Relaxed surfaces of Fe2PdSb2Cu (P4mm)

Miller indices refer to the conventional cell with roughly a = 3.9 Å, c = 6.5 Å. A slab's termination, or an adsorbate's site, needn't be the most stable one. Unless it was free, the lattice is the bulk crystal's, which may come from another functional.

A (001) slab (2 Cu, 4 Fe, 2 Pd and 4 Sb atoms, net moment 10.4 μB), relaxed in RPBE with the first 4 atoms held:
12
Lattice="3.9667 0 0 0 3.9667 0 0 0 24.8038" pbc="T T F"
Pd 0 0 10.952
Sb 1.983 1.983 11.084
Sb 0 0 13.72
Cu 1.983 1.983 13.873
Sb 0 0 7.053
Cu 1.983 1.983 7.42
Fe 1.983 0 9.054
Fe 0 1.983 9.054
Fe 1.983 0 15.631
Fe 0 1.983 15.631
Pd 0 0 17.486
Sb 1.983 1.983 17.67

A (001) slab with H added as an adsorbate (4 Cu, 8 Fe, 1 H, 4 Pd and 8 Sb atoms, net moment 20.8 μB), relaxed in RPBE with the first 16 atoms held:
25
Lattice="3.9667 3.9667 0 -3.9667 3.9667 0 0 0 24.8038" pbc="T T F"
Sb 0 0 5.803
Sb 0 3.967 5.803
Cu -1.983 1.983 6.17
Cu 1.983 1.983 6.17
Fe 0 1.983 7.804
Fe -1.983 3.967 7.804
Fe 1.983 3.967 7.804
Fe 0 5.95 7.804
Pd 0 0 9.702
Pd 0 3.967 9.702
Sb -1.983 1.983 9.834
Sb 1.983 1.983 9.834
Sb 0 0 12.47
Sb 0 3.967 12.47
Cu -1.983 1.983 12.623
Cu 1.983 1.983 12.623
Fe 0 1.918 14.391
Fe -2.048 3.967 14.391
Fe 2.049 3.967 14.391
Fe 0 6.015 14.391
Pd 0 3.967 16.149
Pd 0.001 0.001 16.445
Sb -1.983 1.984 16.443
Sb 1.984 1.984 16.443
H 0.002 0.002 18.053

A (001) slab with H added as an adsorbate (4 Cu, 8 Fe, 1 H, 4 Pd and 8 Sb atoms, net moment 20.4 μB), relaxed in RPBE with the first 16 atoms held:
25
Lattice="3.9667 3.9667 0 -3.9667 3.9667 0 0 0 24.8038" pbc="T T F"
Sb -1.983 1.983 5.884
Sb 1.983 1.983 5.884
Pd 0 0 6.068
Pd 0 3.967 6.068
Fe 0 1.983 7.923
Fe -1.983 3.967 7.923
Fe 1.983 3.967 7.923
Fe 0 5.95 7.923
Cu -1.983 1.983 9.681
Cu 1.983 1.983 9.681
Sb 0 0 9.834
Sb 0 3.967 9.834
Sb -1.983 1.983 12.47
Sb 1.983 1.983 12.47
Pd 0 0 12.602
Pd 0 3.967 12.602
Fe 0.1 1.983 14.512
Fe 1.983 3.866 14.512
Fe -1.983 4.067 14.512
Fe -0.1 5.95 14.512
Cu -1.983 1.983 16.02
Sb 0 0 16.504
Cu 1.983 1.983 16.452
Sb 0 3.967 16.504
H 1.983 1.983 17.996

A (001) slab with CO added as an adsorbate (1 C, 4 Cu, 8 Fe, 1 O, 4 Pd and 8 Sb atoms, net moment 20.7 μB), relaxed in RPBE with the first 16 atoms held:
26
Lattice="3.9667 3.9667 0 -3.9667 3.9667 0 0 0 24.8038" pbc="T T F"
Sb -1.983 1.983 5.884
Sb 1.983 1.983 5.884
Pd 0 0 6.068
Pd 0 3.967 6.068
Fe 0 1.983 7.923
Fe -1.983 3.967 7.923
Fe 1.983 3.967 7.923
Fe 0 5.95 7.923
Cu -1.983 1.983 9.681
Cu 1.983 1.983 9.681
Sb 0 0 9.834
Sb 0 3.967 9.834
Sb -1.983 1.983 12.47
Sb 1.983 1.983 12.47
Pd 0 0 12.602
Pd 0 3.967 12.602
Fe 0.111 1.983 14.508
Fe 1.983 3.855 14.508
Fe -1.983 4.078 14.508
Fe -0.112 5.95 14.508
Cu -1.983 1.983 16.004
Sb 0 0 16.436
Sb 0 3.967 16.436
Cu 1.983 1.984 16.487
C 1.983 1.983 18.379
O 1.983 1.984 19.529

A (001) slab with CO added as an adsorbate (1 C, 4 Cu, 8 Fe, 1 O, 4 Pd and 8 Sb atoms, net moment 20.2 μB), relaxed in RPBE with the first 16 atoms held:
26
Lattice="3.9667 3.9667 0 -3.9667 3.9667 0 0 0 24.8038" pbc="T T F"
Sb 0 0 5.803
Sb 0 3.967 5.803
Cu -1.983 1.983 6.17
Cu 1.983 1.983 6.17
Fe 0 1.983 7.804
Fe -1.983 3.967 7.804
Fe 1.983 3.967 7.804
Fe 0 5.95 7.804
Pd 0 0 9.702
Pd 0 3.967 9.702
Sb -1.983 1.983 9.834
Sb 1.983 1.983 9.834
Sb 0 0 12.47
Sb 0 3.967 12.47
Cu -1.983 1.983 12.623
Cu 1.983 1.983 12.623
Fe 0 1.863 14.391
Fe -2.104 3.967 14.391
Fe 2.104 3.967 14.391
Fe 0 6.071 14.391
Pd 0 3.967 16.084
Sb -1.984 1.983 16.327
Sb 1.983 1.983 16.327
Pd 0 0 16.729
C 3.965 3.967 18.686
O 3.961 3.967 19.838

A (001) slab (4 Cu, 8 Fe, 4 Pd and 8 Sb atoms, net moment 20.7 μB), relaxed in RPBE with the first 16 atoms held:
24
Lattice="3.9667 3.9667 0 -3.9667 3.9667 0 0 0 24.8038" pbc="T T F"
Sb 0 0 5.803
Sb 0 3.967 5.803
Cu -1.983 1.983 6.17
Cu 1.983 1.983 6.17
Fe 0 1.983 7.804
Fe -1.983 3.967 7.804
Fe 1.983 3.967 7.804
Fe 0 5.95 7.804
Pd 0 0 9.702
Pd 0 3.967 9.702
Sb -1.983 1.983 9.834
Sb 1.983 1.983 9.834
Sb 0 0 12.47
Sb 0 3.967 12.47
Cu -1.983 1.983 12.623
Cu 1.983 1.983 12.623
Fe 0 1.983 14.384
Fe -1.984 3.967 14.384
Fe 1.984 3.967 14.384
Fe 0 5.951 14.384
Pd 0 0 16.248
Pd 0 3.967 16.246
Sb -1.983 1.983 16.417
Sb 1.983 1.983 16.417
